Relaxed surfaces of Sc2In3Ti6S16 (R3m)

Miller indices refer to the conventional cell with roughly a = 7.4 Å, c = 36.3 Å. A slab's termination, or an adsorbate's site, needn't be the most stable one. Unless it was free, the lattice is the bulk crystal's, which may come from another functional.

A (10-14) slab (6 In, 32 S, 4 Sc and 12 Ti atoms, net moment 0.9 μB), relaxed in r2SCAN with the first 27 atoms held:
54
Lattice="7.3472 0 0 0 14.8621 0 0 0 24.2056" pbc="T T F"
S 1.674 1.663 10.126
S 5.674 1.663 10.126
Ti 0 3.488 10.063
Ti 0 10.709 10.089
Sc 0 7.275 10.204
S 1.758 9.109 10.168
S 5.59 9.109 10.168
Sc 0 14.559 10.313
S 1.713 5.313 10.352
S 5.634 5.313 10.352
S 1.719 12.699 10.4
S 5.628 12.699 10.4
In 3.674 1.743 11.525
S 0 3.685 12.689
S 0 11.16 12.681
S 0 7.043 12.809
S 3.674 7.096 12.848
S 0 14.388 12.844
Ti 1.926 5.444 12.889
Ti 5.421 5.444 12.889
S 3.674 10.996 12.894
S 3.674 14.53 12.918
S 3.674 3.679 12.993
Ti 2.066 12.741 13.026
Ti 5.282 12.741 13.026
In 0 1.652 14.117
In 0 9.167 14.087
S 3.674 7.609 7.427
S 3.674 10.737 7.431
S 3.674 0.162 7.471
S 3.674 3.272 7.451
S 0 3.462 7.624
S 0 7.529 7.621
S 0 0.031 7.666
S 0 10.878 7.67
Ti 1.684 1.744 7.826
Ti 5.663 1.744 7.826
Ti 1.725 9.202 7.916
Ti 5.622 9.202 7.916
In 3.674 5.461 8.677
In 3.674 12.873 8.743
Ti 3.674 7.049 15.081
Ti 3.674 14.433 15.198
Sc 3.674 10.827 15.309
Sc 3.674 3.394 15.41
S 1.968 5.359 15.416
S 5.379 5.359 15.416
S 1.973 12.727 15.422
S 5.375 12.727 15.422
S 2.023 1.488 15.61
S 5.324 1.488 15.61
S 1.993 8.871 15.647
S 5.355 8.871 15.647
In 0 6.766 17.012

A (11-20) slab (12 In, 64 S, 8 Sc and 24 Ti atoms), relaxed in r2SCAN:
108
Lattice="12.7244 0 0 4.2637 12.2188 0 0 0 29.8411" pbc="T T F"
S 5.645 1.79 7.491
S 14.409 7.595 7.556
S 9.263 4.286 7.661
S 5.154 10.446 7.85
Ti 7.386 2.993 8.363
In 3.465 5.128 8.418
Ti 3.268 9.122 8.419
In 4.286 0.678 9.26
S 1.949 1.647 9.327
In 12.761 6.908 9.291
S 10.447 7.751 9.331
S 12.614 4.386 9.443
Sc 8.675 5.985 9.464
S 8.375 10.438 9.461
Ti 10.436 3.32 9.595
S 6.433 4.654 9.64
S 8.627 1.617 9.719
S 14.958 10.722 9.691
Sc 4.398 12.099 9.657
S 4.417 7.673 9.794
Ti 6.144 9.404 9.808
S 7.575 7.757 11.034
S 11.751 1.711 11.077
Ti 1.261 2.987 11.273
Ti 7.389 3.073 11.263
S 3.122 4.523 11.279
S 9.394 4.56 11.332
Ti 3.324 9.253 11.307
Ti 9.685 9.297 11.344
S 11.636 10.669 11.307
S 5.34 1.656 11.366
S 13.843 7.849 11.401
S 5.265 10.73 11.485
S 2.112 1.574 13.002
Ti 4.001 3.036 12.971
S 12.961 4.474 13.014
Sc 14.88 6.221 12.983
In 6.412 6.813 13.032
S 10.604 7.8 13.022
S 8.577 10.638 13.011
In 10.615 0.675 13.076
Ti 12.488 9.296 13.073
Sc 10.586 12.168 13.076
S 8.325 1.665 13.162
S 6.32 4.329 13.192
In 10.714 5.351 13.244
S 4.132 7.795 13.232
S 14.819 10.446 13.221
Ti 9.648 9.297 14.628
Ti 1.167 2.986 14.719
S 3.084 4.51 14.694
S 5.349 1.709 14.797
S 13.878 7.776 14.803
S 11.592 10.648 14.822
S 7.516 7.776 15.047
S 5.23 10.647 15.028
S 11.711 1.709 15.053
Ti 7.53 2.986 15.132
S 9.447 4.51 15.156
Ti 3.286 9.297 15.223
In 4.352 5.351 16.606
S 10.494 7.795 16.618
S 8.457 10.446 16.629
S 1.963 1.664 16.688
S 12.682 4.329 16.658
In 4.253 0.675 16.774
S 8.475 1.574 16.847
S 6.599 4.474 16.836
In 12.774 6.813 16.818
S 4.242 7.8 16.828
Ti 6.126 9.296 16.777
S 14.939 10.638 16.839
Sc 16.948 12.168 16.774
Ti 10.363 3.035 16.878
Sc 8.517 6.222 16.867
S 7.481 7.849 18.449
S 11.627 10.73 18.365
S 11.703 1.656 18.484
S 3.032 4.559 18.518
Ti 3.323 9.297 18.506
Ti 9.686 9.253 18.542
S 5.274 10.669 18.543
Ti 7.623 2.987 18.577
Ti 13.752 3.073 18.587
S 9.484 4.522 18.571
S 5.388 1.711 18.773
S 13.938 7.757 18.816
Ti 12.507 9.404 20.042
S 2.265 1.617 20.131
S 10.779 7.673 20.056
S 12.795 4.654 20.21
S 8.596 10.723 20.159
Sc 10.761 12.099 20.193
Ti 4.074 3.32 20.255
S 6.251 4.386 20.407
Sc 2.313 5.985 20.386
S 14.737 10.438 20.39
S 8.312 1.648 20.523
S 4.085 7.751 20.519
In 10.648 0.678 20.59
In 6.399 6.908 20.56
In 9.831 5.125 21.43
Ti 9.63 9.121 21.432
Ti 13.748 2.993 21.487
S 11.517 10.446 22
S 2.901 4.286 22.189
S 8.047 7.596 22.294
S 12.007 1.791 22.359

A (10-14) slab (6 In, 32 S, 4 Sc and 12 Ti atoms, net moment 0.4 μB), relaxed in r2SCAN with the first 27 atoms held:
54
Lattice="7.3472 0 0 0 14.8621 0 0 0 24.2359" pbc="T T F"
In 0 1.548 10.012
In 0 8.896 10.042
Ti 3.674 6.712 11.245
Ti 3.674 14.353 11.219
S 1.916 5.112 11.324
S 5.431 5.112 11.324
S 2 12.528 11.282
S 5.347 12.528 11.282
Sc 3.674 3.278 11.36
S 1.96 1.316 11.507
S 5.387 1.316 11.507
Sc 3.674 10.563 11.469
S 1.954 8.703 11.555
S 5.393 8.703 11.555
In 0 12.609 12.681
S 3.674 7.163 13.836
S 3.674 14.551 13.845
Ti 1.748 1.448 14.044
Ti 5.6 1.448 14.044
S 3.674 3.047 13.965
S 0 3.1 14.004
S 0 6.999 14.05
S 3.674 10.391 14
S 0 10.534 14.074
S 0 14.544 14.149
Ti 1.608 8.745 14.182
Ti 5.739 8.745 14.182
In 3.674 8.949 6.904
S 0 3.627 8.63
S 0 6.808 8.597
S 0 10.967 8.584
S 0 14.232 8.691
S 3.674 14.271 8.741
S 3.674 3.554 8.773
S 3.674 6.915 8.813
S 3.674 10.893 8.831
Ti 1.885 12.645 8.963
Ti 5.463 12.645 8.963
Ti 1.925 5.208 9.074
Ti 5.423 5.208 9.074
In 3.674 5.165 15.418
In 3.674 12.524 15.428
Ti 0 3.033 16.239
Ti 0 10.446 16.361
S 1.708 1.384 16.506
S 5.639 1.384 16.506
Sc 0 6.817 16.474
S 1.705 8.755 16.565
S 5.642 8.755 16.565
Sc 0 14.349 16.589
S 1.633 4.903 16.822
S 5.715 4.903 16.822
S 1.62 12.378 16.817
S 5.727 12.378 16.817

A (10-11) slab (12 In, 64 S, 8 Sc and 24 Ti atoms), relaxed in r2SCAN with the first 40 atoms held:
108
Lattice="12.9413 0 0 -4.1922 14.0825 0 0 0 27.4609" pbc="T T F"
S 1.231 2.167 11.948
S -0.865 9.208 11.948
S 6.629 5.793 12.028
S 0.103 5.887 11.971
S 4.533 12.834 12.028
S -1.993 12.928 11.971
S 7.767 2.299 12.15
S 5.671 9.34 12.15
In 4.281 5.062 12.475
In 2.185 12.103 12.475
Ti 9.866 0.77 12.679
Ti 8.688 4.725 12.682
Ti 7.77 7.812 12.679
Ti 6.592 11.766 12.682
Ti 3.205 0.913 12.964
Ti 1.109 7.954 12.964
In -0.114 3.78 13.259
In -2.21 10.821 13.259
S 9.694 6.706 13.53
S 7.598 13.747 13.53
S 4.329 2.989 13.743
S 10.517 3.112 13.668
S 3.198 6.863 13.718
S 2.233 10.031 13.743
S 8.421 10.154 13.668
S 1.102 13.905 13.718
Sc 6.603 1.957 14.374
Sc 4.506 8.998 14.374
S 2.2 0.706 15.14
S 8.749 0.804 15.079
S 7.767 4.093 15.083
S 0.104 7.747 15.14
S 6.653 7.845 15.079
S 5.671 11.134 15.083
S 1.231 4.212 15.293
S -0.865 11.253 15.293
Ti 3.205 2.736 15.946
Ti 2.073 6.509 15.896
Ti 1.109 9.778 15.946
Ti -0.024 13.551 15.896
S 3.362 3.044 7.477
S 1.265 10.086 7.477
Sc 4.709 4.823 8.414
Sc 2.613 11.864 8.414
S 7.815 0.058 8.687
S 5.719 7.099 8.687
S 6.907 3.938 8.793
S 4.811 10.979 8.793
S 0.319 4.033 8.909
S -1.777 11.074 8.909
S 1.276 0.481 8.97
S -0.82 7.522 8.97
Ti 2.12 2.667 9.351
Ti 0.024 9.709 9.351
Ti 0.958 6.086 9.78
Ti -1.138 13.128 9.78
In 6.604 1.781 9.996
Ti 7.701 6.08 10.009
In 4.508 8.823 9.996
Ti 5.605 13.121 10.009
S 3.132 4.82 10.316
S 1.036 11.861 10.316
S 4.172 1.23 10.47
S 10.736 1.168 10.49
S 9.691 4.892 10.527
S 8.64 8.209 10.49
S 2.076 8.271 10.469
S 7.595 11.933 10.527
Sc 12.913 0.045 11.197
Sc 10.816 7.086 11.197
Ti 9.806 2.893 16.157
Ti 7.71 9.934 16.157
S 4.154 5.091 16.507
In 6.592 5.789 16.466
S 2.057 12.132 16.507
In 4.496 12.831 16.466
S 5.283 1.545 16.627
S 11.831 1.657 16.648
S 3.187 8.586 16.627
S 9.735 8.698 16.648
S 10.817 5.025 16.653
S 8.72 12.067 16.653
Sc -0.019 3.812 17.52
Sc -2.115 10.854 17.52
S 1.056 6.096 18.146
S -1.04 13.137 18.146
S 8.784 2.559 18.34
S 2.23 2.718 18.314
S 6.687 9.601 18.34
S 0.134 9.759 18.314
Ti 3.013 4.926 18.51
Ti 0.917 11.968 18.51
S 7.708 6.091 18.595
S 5.612 13.132 18.595
Ti 10.893 1.341 18.702
Ti 9.863 4.757 18.704
Ti 8.797 8.382 18.702
Ti 7.767 11.798 18.704
In 5.905 1.55 19.484
In 3.809 8.591 19.484
S 11.646 3.43 19.702
S 9.55 10.471 19.702
S 10.356 6.876 19.807
S 8.26 13.918 19.807
S 4.104 5.871 20.116
S 2.008 12.913 20.116
In 2.068 0.618 20.37
In -0.028 7.66 20.37

A (11-26) slab (12 In, 64 S, 8 Sc and 24 Ti atoms, net moment 2 μB), relaxed in r2SCAN with the first 39 atoms held:
108
Lattice="12.7244 0 0 4.2637 14.2577 0 0 0 28.3372" pbc="T T F"
Ti 14.709 13.034 12.096
Ti 12.479 6.066 12.193
S 2.142 7.013 12.762
S 4.256 14.176 12.783
S 6.601 0.072 12.875
S 13.867 3.929 12.914
S 8.586 7.232 12.894
S 15.985 11.006 12.876
S 7.505 3.808 13.115
S 9.623 10.879 13.087
In 4.292 0.719 13.264
Ti 9.689 5.238 13.571
Ti 11.784 12.134 13.594
Sc 10.618 8.542 13.681
Ti 5.421 12.042 13.747
Sc 8.493 1.57 13.775
Ti 3.326 5.003 13.963
In 14.888 9.103 14.019
In 12.733 2.048 14.063
S 13.722 13.488 14.322
S 11.633 6.326 14.4
S 5.271 6.245 14.536
S 6.329 9.958 14.533
S 12.628 9.976 14.544
S 4.256 2.861 14.552
S 10.476 2.925 14.591
S 7.36 13.32 14.602
Ti 8.347 11.141 15.244
Ti 6.117 4.173 15.341
S 8.504 5.12 15.91
S 10.618 12.283 15.931
S 2.224 5.339 16.042
S 9.623 9.113 16.024
S 4.502 12.436 16.023
S 7.505 2.036 16.062
S 3.261 8.986 16.236
S 1.143 1.915 16.264
In 14.918 13.084 16.412
Ti 5.421 10.24 16.742
Ti 1.594 1.416 8.032
Ti 3.767 8.48 8.027
S 3.393 2.775 8.315
S 4.555 6.398 8.447
S 5.566 9.834 8.373
S 6.643 13.588 8.4
In 10.127 2.854 9.334
Ti 4.198 0.713 9.357
Ti 6.266 7.79 9.505
S 7.715 5.765 9.623
S 8.565 8.781 9.633
S 6.438 1.701 9.719
S 12.858 1.922 9.747
S 15.045 9.05 9.682
S 9.831 12.933 9.664
S 16.002 12.708 9.929
S 13.888 5.732 9.969
Sc 2.075 3.578 10.539
Ti 3.31 6.941 10.489
Ti 5.247 13.911 10.463
Sc 4.297 10.441 10.581
In 8.647 10.985 10.741
In 6.473 3.968 10.818
Ti 11.797 13.909 10.833
Ti 9.591 6.876 10.914
S 2.956 1.128 11.291
S 9.493 0.929 11.368
S 10.621 4.747 11.379
S 11.583 8.122 11.363
S 6.324 11.845 11.41
S 12.767 11.808 11.376
S 4.162 4.716 11.485
S 5.217 8.185 11.486
Ti 3.263 3.266 16.928
Sc 4.248 6.638 16.873
Ti 11.641 10.262 16.895
Ti 9.636 3.15 17.028
Sc 6.448 13.862 17.067
In 6.374 0.159 17.301
In 8.591 7.205 17.264
S 11.652 4.247 17.52
S 12.881 8.126 17.54
S 7.383 11.495 17.454
S 10.716 1.022 17.562
S 5.265 4.422 17.566
S 6.273 8.082 17.585
S 13.797 11.292 17.593
S 4.13 1.06 17.656
Ti 12.774 2.16 18.551
Ti 15.065 9.228 18.553
S 2.021 3.468 18.916
S 4.203 10.536 19.012
S 0.926 0.076 19.122
S 10.857 10.439 19.146
S 8.693 3.384 19.211
S 3.217 7.177 19.161
S 9.726 7.12 19.422
S 11.874 14.212 19.384
Ti 11.967 8.287 19.561
Ti 9.792 1.277 19.681
Sc 10.799 4.798 19.733
Sc 12.902 11.94 19.815
In 5.489 8.416 20.277
S 13.777 9.601 20.548
S 11.654 2.56 20.626
S 12.464 6.37 20.813
S 14.541 13.482 20.872
In 2.249 5.27 21.035
In 4.392 12.598 21.11

A (11-26) slab (12 In, 64 S, 8 Sc and 24 Ti atoms, net moment 0.6 μB), relaxed in r2SCAN with the first 39 atoms held:
108
Lattice="12.7244 0 0 4.2637 14.2577 0 0 0 28.3372" pbc="T T F"
Ti 14.709 13.034 12.096
Ti 12.479 6.066 12.193
S 2.142 7.013 12.762
S 4.256 14.176 12.783
S 6.601 0.072 12.875
S 13.867 3.929 12.914
S 8.586 7.232 12.894
S 15.985 11.006 12.876
S 7.505 3.808 13.115
S 9.623 10.879 13.087
In 4.292 0.719 13.264
Ti 9.689 5.238 13.571
Ti 11.784 12.134 13.594
Sc 10.618 8.542 13.681
Ti 5.421 12.042 13.747
Sc 8.493 1.57 13.775
Ti 3.326 5.003 13.963
In 14.888 9.103 14.019
In 12.733 2.048 14.063
S 13.722 13.488 14.322
S 11.633 6.326 14.4
S 5.271 6.245 14.536
S 6.329 9.958 14.533
S 12.628 9.976 14.544
S 4.256 2.861 14.552
S 10.476 2.925 14.591
S 7.36 13.32 14.602
Ti 8.347 11.141 15.244
Ti 6.117 4.173 15.341
S 8.504 5.12 15.91
S 10.618 12.283 15.931
S 2.224 5.339 16.042
S 9.623 9.113 16.024
S 4.502 12.436 16.023
S 7.505 2.036 16.062
S 3.261 8.986 16.236
S 1.143 1.915 16.264
In 14.918 13.084 16.412
Ti 5.421 10.24 16.742
Ti 1.586 1.417 8.006
Ti 3.767 8.495 8.028
S 3.383 2.775 8.311
S 5.57 9.842 8.374
S 6.621 13.581 8.379
S 4.559 6.414 8.451
Ti 4.184 0.703 9.346
In 10.118 2.832 9.333
Ti 6.271 7.801 9.512
S 7.708 5.766 9.631
S 8.563 8.784 9.638
S 6.448 1.703 9.696
S 12.863 1.93 9.725
S 15.039 9.059 9.677
S 9.83 12.929 9.659
S 13.885 5.732 9.966
S 16.005 12.727 9.954
Sc 2.083 3.572 10.538
Ti 3.283 6.939 10.485
Ti 5.3 13.945 10.451
Sc 4.288 10.472 10.575
In 8.647 10.997 10.745
In 6.466 3.952 10.818
Ti 11.792 13.923 10.826
Ti 9.573 6.875 10.911
S 2.957 1.132 11.294
S 9.494 0.935 11.377
S 10.622 4.75 11.378
S 11.577 8.111 11.354
S 6.327 11.849 11.41
S 12.767 11.817 11.374
S 4.159 4.723 11.472
S 5.206 8.187 11.477
Ti 3.293 3.297 16.78
Sc 4.252 6.629 16.86
Ti 11.644 10.26 16.88
Ti 9.616 3.153 17.018
Sc 6.473 13.857 17.075
In 6.324 0.174 17.277
In 8.58 7.212 17.261
S 11.655 4.24 17.519
S 12.886 8.128 17.541
S 7.386 11.487 17.457
S 10.698 1.028 17.557
S 5.272 4.419 17.553
S 6.269 8.084 17.593
S 13.79 11.297 17.599
S 4.116 1.069 17.716
Ti 15.068 9.218 18.542
Ti 12.943 2.261 18.557
S 2.057 3.476 18.992
S 4.199 10.544 19.008
S 0.922 0.095 19.099
S 10.853 10.438 19.149
S 8.69 3.369 19.204
S 3.223 7.181 19.166
S 11.876 14.199 19.35
S 9.727 7.109 19.414
Ti 9.737 1.225 19.639
Ti 11.961 8.291 19.556
Sc 10.8 4.794 19.723
Sc 12.891 11.907 19.818
In 5.487 8.432 20.28
S 11.619 2.494 20.567
S 13.773 9.591 20.553
S 12.443 6.364 20.823
S 14.513 13.497 20.876
In 2.242 5.335 21.072
In 4.389 12.626 21.073
